Relaxed structures from a DFT study of these cases:
- an O vacancy with 2 N in place of 2 O beside it near the interface of amorphous HfO2 on amorphous InGa3Zn2O8
- an O vacancy near the interface of amorphous HfO2 on amorphous InGa3Zn2O8

They can include metastable forms and reference structures, such as a clean host or a free molecule. Learned potentials proposed many of the starting structures, and made any amorphous part.

A periodic cell (Ga30Hf40In10N2O157Zn20, charge +2), relaxed in HSE06:
259
Lattice="11 0 0 0 11 0 0 0 25.96" pbc="T T T"
Ga 0.861 4.919 0.206
O 0.605 1.452 0.493
Ga 1.835 9.375 0.584
O 4.554 5.743 0.748
O 4.414 10.964 0.651
O 0.603 8.036 0.802
O 3.481 8.47 0.917
Zn 4.839 1.875 0.972
O 10.276 5.868 0.984
In 9.676 2.451 1.054
O 7.705 9.981 1.325
O 1.855 5.612 1.662
O 7.239 5.862 1.728
Zn 7.293 0.855 1.754
Zn 7.141 7.972 1.789
In 9.777 9.877 1.874
O 0.999 10.388 1.932
O 3.201 1.988 2.096
Zn 5.756 4.585 2.095
Ga 4.557 9.793 2.111
Ga 1.414 1.351 2.195
O 6.246 2.63 2.161
Ga 0.499 6.831 2.301
O 9.114 7.842 2.341
Zn 2.705 3.869 2.354
In 3.478 6.834 2.44
O 9.339 0.911 2.503
O 8.917 3.696 2.537
O 0.85 3.178 2.606
Ga 8.95 5.562 2.565
O 5.305 8.114 2.819
O 5.796 0.074 3.031
O 1.69 7.904 3.215
O 4.151 4.819 3.311
O 3.335 10.208 3.429
O 10.63 5.8 3.582
Zn 4.082 1.048 3.673
Zn 7.578 2.885 3.656
Ga 1.484 9.734 3.709
O 10.283 9.701 4.034
O 1.154 0.776 4.064
Ga 0.363 4.18 4.093
O 8.208 6.078 4.293
In 10.065 0.84 4.546
In 9.081 7.975 4.495
Ga 6.739 10.663 4.531
O 3.651 6.96 4.681
Ga 5.524 7.874 4.679
O 7.136 8.902 4.704
O 8.006 0.985 5.006
O 10.324 2.985 5.065
O 6.631 3.634 5.103
Ga 3.636 5.092 5.101
O 3.659 2.08 5.181
O 1.815 4.727 5.168
Ga 7.294 5.237 5.611
O 1.652 9.443 5.575
O 5.909 6.422 5.721
Ga 2.792 8.082 5.859
O 5.821 0.241 6.016
In 1.94 1.246 5.976
Zn 5.105 2.868 6.138
O 4.566 8.73 6.268
O 9.808 7.856 6.433
O 10.786 0.352 6.597
Zn 0.012 9.345 6.639
Ga 7.402 1.07 6.831
O 4.102 4.513 6.823
Ga 10.446 3.282 6.87
Zn 1.61 5.266 7.117
Ga 4.695 10.354 7.166
O 1.158 2.672 7.27
O 10.715 5.028 7.311
O 8.082 5.23 7.302
O 2.084 7.216 7.292
O 3.019 0.122 7.402
Zn 5.563 7.276 7.388
Ga 9.522 6.43 7.545
O 6.301 2.332 7.594
O 9.082 2.293 7.65
O 8.264 10.723 7.824
Ga 9.871 0.563 8.26
O 7.095 7.742 8.409
In 7.652 3.614 8.676
O 0.307 9.846 8.707
O 5.739 10.489 8.659
Ga 4.241 4.612 8.75
O 4.474 6.621 8.857
Ga 2.123 10.384 8.852
Zn 1.855 2.532 9
Ga 2.732 7.306 9.041
Ga 7.336 9.461 8.951
O 2.381 5.272 9.134
O 3.432 9.158 9.235
Zn 5.415 1.436 9.269
O 3.825 2.805 9.283
O 9.974 6.996 9.252
O 6 4.646 9.562
O 1.947 0.78 10.03
Ga 10.66 8.606 10.045
O 9.813 0.994 10.094
O 7.083 2.044 10.112
In 6.218 6.703 10.16
O 8.817 9.355 10.238
O 1.452 7.768 10.311
O 0.689 3.295 10.375
O 8.749 4.192 10.485
Ga 9.391 5.918 10.664
O 6.157 8.882 10.75
Ga 4.51 9.77 10.71
Ga 1.558 4.867 10.763
O 4.75 0.572 10.957
Zn 0.444 0.292 11.085
Ga 8.196 0.948 11.064
In 3.364 2.016 11.345
O 7.984 6.866 11.284
Zn 6.979 3.527 11.52
N 0.024 5.691 11.617
In 10.165 2.972 11.744
O 3.035 4.094 11.673
Ga 7.804 8.803 11.749
O 0.184 9.461 11.826
O 5.025 6.655 11.881
O 3.379 9.216 12.118
Ga 1.746 8.161 12.166
O 10.985 6.971 12.329
O 7.599 10.711 12.269
O 8.27 2.247 12.495
Ga 4.189 5.199 12.554
O 10.79 1.117 12.691
O 5.698 4.037 12.785
O 2.444 6.499 12.929
O 2.612 1.076 13.004
O 0.639 3.556 13.271
Zn 5.724 7.722 13.26
Zn 10.287 10.325 13.421
O 7.548 8.237 13.497
Hf 0.455 5.492 13.729
Zn 3.174 10.288 13.691
Hf 7.215 0.756 14.079
Hf 1.155 1.81 14.17
O 1.844 8.633 14.303
O 5.46 1.901 14.431
O 4.219 5.323 14.477
Zn 8.451 6.905 14.528
N 9.658 5.45 14.588
O 8.817 10.633 14.689
Hf 3.143 7.071 14.832
Hf 5.582 3.911 14.884
O 4.887 8.109 14.918
O 0.433 10.989 15.112
O 6.028 10.646 15.333
O 8.081 2.095 15.355
O 10.613 2.394 15.439
O 1.597 5.77 15.396
O 2.51 2.384 15.56
O 3.183 10.644 15.591
O 7.101 4.895 15.655
Hf 9.165 3.905 15.798
Hf 9.649 0.813 16.105
Hf 4.53 1.12 16.108
Hf 1.431 9.566 16.247
O 7.824 7.649 16.307
Hf 6.147 8.913 16.496
O 4.854 3.257 16.626
O 2.627 7.721 16.738
O 10.893 7.959 16.672
O 0.124 4.216 17.011
Hf 0.919 6.283 17.249
Hf 1.912 3.099 17.315
O 5.399 7.2 17.494
O 10.283 10.375 17.473
O 5.878 1.11 17.625
O 8.68 4.513 17.591
Hf 7.029 5.838 17.601
Hf 9.177 8.495 17.764
O 7.59 9.799 17.77
O 9.352 1.854 17.879
O 3.384 1.794 18.008
O 2.163 10.078 17.984
O 2.33 4.918 18.143
O 5.029 9.639 18.089
O 0.835 1.922 18.523
Hf 3.712 8.075 18.52
Hf 5.272 2.809 18.712
O 6.087 4.64 18.793
O 8.272 6.931 18.766
Hf 10.142 3.663 18.868
O 10.822 5.771 18.95
O 1.677 7.505 19.057
Hf 10.099 0.486 19.221
Hf 6.439 10.949 19.251
Hf 2.716 0.444 19.422
O 10.182 8.456 19.541
O 6.924 2.077 19.771
O 3.868 6.494 19.819
O 4.655 0.929 20.049
Hf 1.784 5.649 20.063
O 8.412 10.78 20.096
O 8.859 4.511 20.172
O 3.272 9.447 20.161
O 0.781 10.853 20.211
O 4.36 3.505 20.445
O 0.741 3.92 20.363
O 9.861 2.107 20.484
Hf 9.484 6.475 20.459
Hf 0.949 8.816 20.577
O 6.184 9.77 20.988
O 2.384 1.698 21.127
Hf 7.663 3.232 21.248
Hf 4.683 5.354 21.338
O 0.424 6.824 21.329
O 8.118 7.7 21.341
Hf 0.554 2.3 21.584
O 6.655 4.942 21.795
Hf 8.145 9.638 21.822
O 2.636 5.58 21.871
Hf 4.4 9.077 21.921
Hf 4.255 2.037 21.994
O 10.327 9.493 21.955
O 5.32 7.209 22.102
O 2.301 8.466 22.192
O 9.132 5.66 22.419
O 4.217 -0.001 22.544
O 6.259 2.18 22.493
O 4.262 3.988 22.944
Hf 7.272 6.679 22.931
O 8.707 2.846 22.951
O 0.489 3.484 23.182
Hf 1.643 6.823 23.163
O 0.456 0.96 23.286
O 7.284 8.692 23.509
O 8.704 10.772 23.498
Hf 10.677 10.179 23.776
Hf 9.655 4.417 23.907
O 0.336 8.243 24.019
O 3.179 1.762 24.068
O 4.3 8.961 24.053
Hf 7.129 2.205 24.394
O 3.139 6.38 24.447
O 0.319 5.83 24.54
O 5.832 5.943 24.468
O 6.105 0.328 24.643
Hf 3.943 10.907 24.584
Hf 1.285 2.217 24.727
O 8.55 6.49 24.688
Hf 4.165 4.492 24.841
O 1.944 10.373 25.024
O 8.063 3.903 25.107
Hf 7.517 9.977 25.162
O 5.454 3.015 25.405
Hf 10.188 7.395 25.444
Hf 4.688 7.474 25.365
O 9.615 9.434 25.537
O 10.688 3.548 25.569
O 2.349 3.854 25.573
Zn 7.245 5.487 25.822
O 8.213 1.268 25.888
O 6.367 8.359 25.948

A periodic cell (Ga30Hf40In10N2O157Zn20, charge +1, net moment 1 μB), relaxed in HSE06:
259
Lattice="11 0 0 0 11 0 0 0 25.96" pbc="T T T"
Ga 0.883 4.824 0.217
O 0.656 1.321 0.383
Ga 1.844 9.321 0.571
O 4.555 5.716 0.726
O 4.329 10.979 0.666
O 0.615 7.98 0.791
O 3.502 8.444 0.91
Zn 4.789 1.882 1.016
O 10.285 5.81 0.967
In 9.756 2.435 1.104
O 7.703 9.969 1.312
Zn 7.297 0.856 1.705
O 1.86 5.496 1.687
O 7.219 5.854 1.71
Zn 7.117 7.962 1.798
In 9.783 9.84 1.839
O 1.032 10.342 1.927
Ga 1.415 1.288 2.13
Zn 5.756 4.572 2.128
Ga 4.528 9.774 2.104
O 3.168 2.021 2.185
O 6.248 2.612 2.156
Ga 0.537 6.761 2.277
O 9.082 7.808 2.318
O 0.609 3.032 2.38
O 9.348 0.87 2.48
Ga 8.925 5.59 2.541
In 3.487 6.775 2.453
O 8.913 3.711 2.559
Zn 2.66 3.838 2.713
O 5.251 8.084 2.856
O 5.779 0.056 3.002
O 1.73 7.856 3.152
O 4.255 4.936 3.375
O 3.339 10.166 3.455
O 10.613 5.787 3.558
Zn 4.053 0.999 3.713
Zn 7.587 2.844 3.653
Ga 1.502 9.666 3.718
Ga 0.196 4.066 3.884
O 10.305 9.667 3.98
O 1.174 0.764 4.054
O 8.197 6.087 4.274
In 10.094 0.81 4.513
In 9.075 7.979 4.477
Ga 6.762 10.675 4.484
O 1.925 4.293 4.561
Ga 5.468 7.914 4.705
O 7.122 8.912 4.671
O 8.028 1.008 4.941
O 3.496 6.941 4.873
O 10.275 2.975 5.035
O 6.608 3.612 5.076
Ga 3.477 5.098 5.155
O 3.694 1.961 5.277
Ga 7.227 5.234 5.534
O 1.622 9.362 5.577
O 5.911 6.479 5.713
O 5.892 0.261 5.992
In 1.905 1.253 6
Zn 5.076 2.927 6.145
Ga 2.791 8.096 6.093
O 4.597 8.752 6.326
O 9.749 7.935 6.432
O 10.807 0.349 6.559
Zn 0.03 9.351 6.702
Ga 7.448 1.146 6.778
Ga 10.465 3.437 6.801
O 4.085 4.555 6.82
Ga 4.759 10.426 7.14
O 1.062 2.651 7.296
O 10.538 5.183 7.287
O 7.937 5.258 7.256
O 3.039 0.05 7.395
Zn 5.707 7.304 7.399
O 9.085 2.372 7.549
O 6.309 2.365 7.571
Ga 9.109 6.679 7.608
O 2.065 7.516 7.675
O 8.309 10.806 7.795
Ga 9.908 0.705 8.189
Zn 0.934 5.992 8.195
O 7.416 7.726 8.249
In 7.673 3.664 8.641
Ga 4.228 4.722 8.73
O 0.419 9.86 8.688
O 5.782 10.477 8.65
O 4.576 6.74 8.86
Ga 7.448 9.489 8.893
Ga 2.213 10.395 8.907
Zn 1.87 2.654 8.964
Zn 5.448 1.622 9.231
O 3.801 2.942 9.21
O 10.191 6.992 9.175
Ga 2.895 7.475 9.39
O 2.431 5.516 9.474
O 6 4.696 9.553
O 3.485 9.261 9.599
O 1.973 0.838 9.986
O 9.91 1.077 10.016
Ga 10.732 8.713 10.021
O 7.171 2.115 10.085
In 6.299 6.696 10.194
O 8.941 9.375 10.165
O 8.834 4.267 10.341
O 1.407 7.85 10.548
O 6.398 8.891 10.526
O 1.093 3.25 10.637
Ga 9.541 5.956 10.644
Ga 4.859 9.977 10.721
O 4.809 0.796 10.85
Ga 8.326 1.057 11.042
Zn 0.492 0.374 11.079
Ga 1.825 4.946 11.195
O 8.112 6.905 11.183
In 3.267 2.039 11.316
Zn 7.208 3.591 11.52
N 0.005 5.395 11.638
Ga 7.935 8.823 11.692
In 10.335 3.103 11.784
O 3.362 4.068 11.791
O 0.108 9.575 11.825
O 5.075 6.715 11.881
O 7.674 10.776 12.194
O 8.471 2.347 12.423
Ga 1.226 8.043 12.444
O 4.509 9.52 12.464
Ga 4.592 5.136 12.557
O 10.823 1.156 12.69
O 2.279 6.416 12.83
O 6.074 4.096 12.92
O 2.589 1.004 12.976
O 10.652 7.304 13.088
Zn 5.615 8.121 13.188
O 0.814 3.577 13.38
O 7.546 8.27 13.404
Zn 10.219 10.369 13.391
Zn 3.336 10.317 13.674
Hf 0.266 5.498 13.809
Hf 7.14 0.634 14.087
O 2.031 8.682 14.117
Hf 1.168 1.777 14.185
O 4.219 5.232 14.428
Zn 8.5 6.927 14.378
O 5.404 1.837 14.459
N 9.45 5.272 14.587
Hf 3.144 6.974 14.719
O 8.771 10.563 14.677
Hf 5.561 3.827 14.952
O 4.903 7.938 14.992
O 0.413 10.914 15.12
O 8.002 1.977 15.345
O 6.008 10.55 15.341
O 10.551 2.323 15.389
O 1.543 5.816 15.364
O 2.515 2.287 15.613
O 3.185 10.592 15.617
Hf 9.072 3.778 15.832
O 7.041 4.733 15.818
Hf 9.627 0.734 16.083
Hf 4.503 1.053 16.162
Hf 1.493 9.524 16.221
O 7.843 7.574 16.284
Hf 6.142 8.792 16.49
O 4.793 3.201 16.691
O 2.661 7.685 16.67
O 10.917 7.917 16.664
O 0.18 4.15 17.006
Hf 0.948 6.252 17.257
Hf 1.948 3.054 17.35
O 10.218 10.323 17.48
O 5.897 1.057 17.633
O 8.723 4.477 17.633
O 5.431 7.125 17.566
Hf 7.047 5.762 17.654
Hf 9.181 8.431 17.744
O 9.358 1.819 17.845
O 7.567 9.704 17.786
O 3.389 1.697 18.038
O 2.094 10.046 17.982
O 2.375 4.893 18.132
O 4.997 9.584 18.057
O 0.828 1.884 18.537
Hf 3.727 7.997 18.501
Hf 5.283 2.735 18.75
O 8.296 6.882 18.782
Hf 10.179 3.619 18.858
O 6.113 4.565 18.861
O 10.85 5.72 18.95
O 1.701 7.451 19.03
Hf 10.108 0.448 19.197
Hf 6.456 10.874 19.244
Hf 2.736 0.363 19.448
O 10.206 8.396 19.529
O 6.947 2.007 19.78
O 3.878 6.436 19.83
O 4.682 0.866 20.056
Hf 1.811 5.599 20.063
O 3.281 9.386 20.142
O 8.432 10.726 20.088
O 8.9 4.461 20.193
O 0.777 10.813 20.219
O 0.791 3.86 20.342
O 9.859 2.066 20.47
O 4.351 3.44 20.459
Hf 9.507 6.426 20.461
Hf 0.951 8.767 20.566
O 6.2 9.701 20.972
O 2.409 1.626 21.12
Hf 7.691 3.174 21.244
Hf 4.707 5.29 21.342
O 0.449 6.772 21.316
O 8.143 7.654 21.344
Hf 0.569 2.227 21.546
O 6.679 4.886 21.802
Hf 8.169 9.589 21.818
O 2.653 5.522 21.877
Hf 4.415 9.013 21.916
Hf 4.273 1.977 22.013
O 10.347 9.435 21.952
O 5.339 7.152 22.087
O 2.317 8.41 22.179
O 9.154 5.627 22.432
O 6.275 2.123 22.498
O 4.246 10.935 22.538
O 8.719 2.783 22.949
Hf 7.285 6.635 22.932
O 4.29 3.939 22.953
O 0.479 3.425 23.13
O 0.483 0.894 23.238
Hf 1.654 6.767 23.16
O 7.275 8.657 23.496
O 8.732 10.712 23.499
Hf 10.713 10.123 23.778
Hf 9.673 4.354 23.889
O 3.193 1.689 24.031
O 0.335 8.177 24
O 4.324 8.909 24.038
Hf 7.131 2.179 24.411
O 3.147 6.351 24.444
O 0.332 5.765 24.538
O 5.84 5.918 24.455
Hf 3.948 10.847 24.58
O 6.111 0.28 24.677
Hf 1.295 2.172 24.674
O 8.539 6.493 24.693
Hf 4.172 4.459 24.851
O 1.954 10.256 24.971
O 8.046 3.901 25.06
Hf 7.533 9.932 25.15
O 5.444 2.971 25.418
Hf 10.203 7.33 25.436
Hf 4.696 7.431 25.368
O 10.696 3.478 25.539
O 2.349 3.805 25.491
O 9.639 9.389 25.544
Zn 7.244 5.466 25.814
O 8.243 1.274 25.884
O 6.362 8.339 25.956

A periodic cell (Ga30Hf40In10N2O157Zn20, charge +1, net moment 1 μB), relaxed in HSE06:
259
Lattice="11 0 0 0 11 0 0 0 25.96" pbc="T T T"
Ga 0.879 4.831 0.222
O 0.647 1.317 0.38
Ga 1.84 9.313 0.568
O 4.551 5.719 0.725
O 4.318 10.98 0.667
O 0.635 7.952 0.778
O 3.501 8.445 0.912
Zn 4.78 1.882 1.018
O 10.276 5.806 0.972
In 9.748 2.435 1.103
O 7.691 9.972 1.321
Zn 7.288 0.859 1.708
O 1.853 5.491 1.696
O 7.209 5.852 1.708
Zn 7.11 7.958 1.801
In 9.771 9.844 1.843
O 1.017 10.33 1.918
Ga 1.404 1.281 2.128
Zn 5.754 4.568 2.14
Ga 4.519 9.77 2.104
O 3.157 2.017 2.185
O 6.241 2.606 2.157
Ga 0.524 6.754 2.282
O 9.083 7.806 2.305
O 0.599 3.026 2.38
O 9.341 0.87 2.478
Ga 8.914 5.58 2.536
In 3.477 6.774 2.457
O 8.898 3.704 2.555
Zn 2.65 3.833 2.714
O 5.241 8.079 2.86
O 5.764 0.052 2.998
O 1.716 7.851 3.152
O 4.247 4.934 3.373
O 3.324 10.16 3.45
O 10.598 5.78 3.562
Zn 4.042 0.992 3.71
Zn 7.584 2.83 3.659
Ga 1.488 9.658 3.712
Ga 0.188 4.059 3.886
O 1.158 0.746 4.042
O 10.291 9.658 3.978
O 8.171 6.085 4.257
In 10.079 0.8 4.511
In 9.067 7.966 4.47
Ga 6.753 10.667 4.474
O 1.916 4.289 4.558
Ga 5.465 7.912 4.709
O 7.119 8.905 4.66
O 8.012 1.006 4.927
O 3.473 6.937 4.877
O 10.262 2.957 5.023
O 6.582 3.608 5.06
Ga 3.466 5.096 5.154
O 3.675 1.931 5.283
Ga 7.205 5.229 5.519
O 1.608 9.357 5.574
O 5.892 6.474 5.715
O 5.883 0.249 5.981
In 1.892 1.192 5.991
Zn 5.057 2.911 6.138
Ga 2.785 8.1 6.098
O 4.594 8.74 6.325
O 9.729 7.913 6.428
O 10.787 0.324 6.553
Zn 0.009 9.326 6.698
Ga 7.436 1.138 6.768
Ga 10.458 3.407 6.792
O 4.08 4.544 6.81
Ga 4.757 10.416 7.134
O 10.515 5.16 7.245
O 7.913 5.25 7.235
O 1.058 2.615 7.271
O 3.026 -0.001 7.391
Zn 5.664 7.269 7.416
O 9.066 2.35 7.529
O 6.292 2.35 7.559
Ga 9.079 6.663 7.61
O 2.062 7.535 7.691
O 8.29 10.785 7.773
Zn 0.913 6.006 8.103
Ga 9.883 0.686 8.177
O 7.384 7.705 8.255
In 7.646 3.658 8.613
O 5.765 10.471 8.649
Ga 4.215 4.699 8.721
O 0.413 9.803 8.667
Zn 1.912 2.49 8.907
O 4.544 6.7 8.886
Ga 7.431 9.478 8.885
Ga 2.213 10.294 8.894
Zn 5.444 1.598 9.238
O 3.806 2.914 9.193
O 10.191 6.966 9.155
O 2.365 5.471 9.4
Ga 2.86 7.427 9.438
O 5.979 4.685 9.554
O 3.49 9.197 9.631
O 2.006 0.719 9.976
O 9.908 1.061 9.996
Ga 10.723 8.681 10.008
O 7.165 2.103 10.072
O 8.941 9.366 10.134
In 6.318 6.681 10.202
O 8.76 4.298 10.277
O 6.4 8.894 10.524
O 1.183 3.013 10.635
Ga 9.573 5.922 10.644
O 1.371 7.822 10.614
Ga 4.848 9.97 10.739
O 4.79 0.793 10.859
Ga 8.342 1.098 11.044
Ga 1.702 4.776 11.016
Zn 0.487 0.395 11.063
O 8.15 6.913 11.188
In 3.233 2.041 11.308
Zn 7.189 3.616 11.473
N 10.976 5.253 11.645
Ga 7.945 8.843 11.667
In 10.367 3.144 11.8
O 3.294 4.123 11.751
O 0.066 9.582 11.824
O 5.068 6.733 11.876
O 7.712 10.809 12.197
O 8.483 2.407 12.412
Ga 4.545 5.154 12.526
Ga 1.158 8.136 12.539
O 4.566 9.544 12.499
O 10.832 1.17 12.693
O 6.03 4.099 12.874
O 2.615 1.016 12.999
O 2.218 6.537 12.954
Zn 5.65 8.109 13.196
O 7.572 8.326 13.385
Zn 10.194 10.38 13.388
O 0.859 3.593 13.472
O 10.655 7.487 13.471
Hf 0.431 5.579 13.703
Zn 3.387 10.345 13.698
Hf 7.147 0.639 14.086
Hf 1.185 1.778 14.192
O 2.083 8.767 14.18
O 4.226 5.27 14.409
Zn 8.748 7.17 14.365
O 5.433 1.866 14.452
N 9.514 5.344 14.651
O 8.769 10.564 14.696
Hf 3.169 7.019 14.768
Hf 5.574 3.86 14.919
O 4.941 7.965 15.006
O 0.414 10.918 15.134
O 6.018 10.576 15.349
O 8.026 1.98 15.358
O 10.57 2.315 15.422
O 1.58 5.808 15.402
O 2.541 2.292 15.623
O 3.209 10.633 15.651
O 7.097 4.717 15.779
Hf 9.077 3.729 15.897
Hf 9.645 0.715 16.094
Hf 4.514 1.104 16.159
Hf 1.519 9.556 16.22
O 7.891 7.616 16.273
Hf 6.171 8.822 16.497
O 4.824 3.234 16.671
O 2.677 7.71 16.703
O 10.918 7.918 16.689
O 0.154 4.184 17.001
Hf 1.934 3.075 17.336
Hf 0.972 6.278 17.272
O 10.245 10.338 17.506
O 5.891 1.077 17.642
O 8.728 4.48 17.647
Hf 7.059 5.784 17.625
O 5.456 7.141 17.558
O 9.36 1.849 17.837
Hf 9.197 8.45 17.766
O 7.593 9.74 17.791
O 2.12 10.075 17.993
O 3.391 1.755 18.056
O 5.033 9.588 18.087
O 2.372 4.892 18.151
O 0.819 1.923 18.542
Hf 3.749 8.017 18.523
Hf 5.289 2.766 18.745
O 6.13 4.586 18.824
O 8.303 6.886 18.774
Hf 10.201 3.644 18.888
O 10.863 5.733 18.965
O 1.716 7.471 19.05
Hf 10.112 0.479 19.207
Hf 6.462 10.896 19.254
Hf 2.747 0.391 19.451
O 10.211 8.401 19.551
O 6.951 2.03 19.782
O 3.892 6.446 19.837
O 4.687 0.883 20.064
Hf 1.818 5.616 20.077
O 8.443 10.748 20.1
O 8.902 4.478 20.201
O 3.291 9.405 20.155
O 0.782 10.838 20.22
O 0.792 3.881 20.369
O 9.864 2.09 20.48
O 4.381 3.466 20.468
Hf 9.513 6.444 20.47
Hf 0.96 8.789 20.581
O 6.211 9.726 20.988
O 2.416 1.654 21.124
Hf 7.692 3.191 21.252
O 0.455 6.788 21.328
O 8.145 7.67 21.347
Hf 4.707 5.309 21.368
Hf 0.574 2.239 21.563
O 6.683 4.901 21.807
Hf 8.179 9.606 21.828
O 2.657 5.54 21.89
Hf 4.423 9.033 21.924
Hf 4.279 1.994 22.018
O 10.358 9.457 21.961
O 5.347 7.172 22.095
O 2.317 8.428 22.192
O 9.159 5.641 22.435
O 6.279 2.134 22.503
O 4.246 10.952 22.544
Hf 7.293 6.649 22.937
O 8.719 2.8 22.956
O 4.288 3.948 22.964
O 0.48 3.438 23.143
O 0.489 0.905 23.243
Hf 1.649 6.783 23.172
O 7.294 8.665 23.507
O 8.739 10.725 23.511
Hf 10.719 10.134 23.793
Hf 9.668 4.37 23.902
O 3.19 1.698 24.042
O 0.318 8.181 24.003
O 4.328 8.919 24.043
Hf 7.129 2.183 24.416
O 3.145 6.361 24.449
O 0.33 5.773 24.547
O 5.839 5.924 24.454
Hf 3.941 10.855 24.585
O 6.105 0.286 24.679
Hf 1.293 2.183 24.682
O 8.541 6.475 24.696
Hf 4.169 4.466 24.865
O 1.946 10.252 24.968
O 8.05 3.893 25.081
Hf 7.533 9.946 25.161
O 5.442 2.977 25.423
Hf 10.195 7.336 25.447
Hf 4.697 7.438 25.37
O 10.694 3.482 25.544
O 2.347 3.812 25.501
O 9.64 9.394 25.558
Zn 7.233 5.46 25.816
O 8.239 1.262 25.883
O 6.365 8.342 25.957
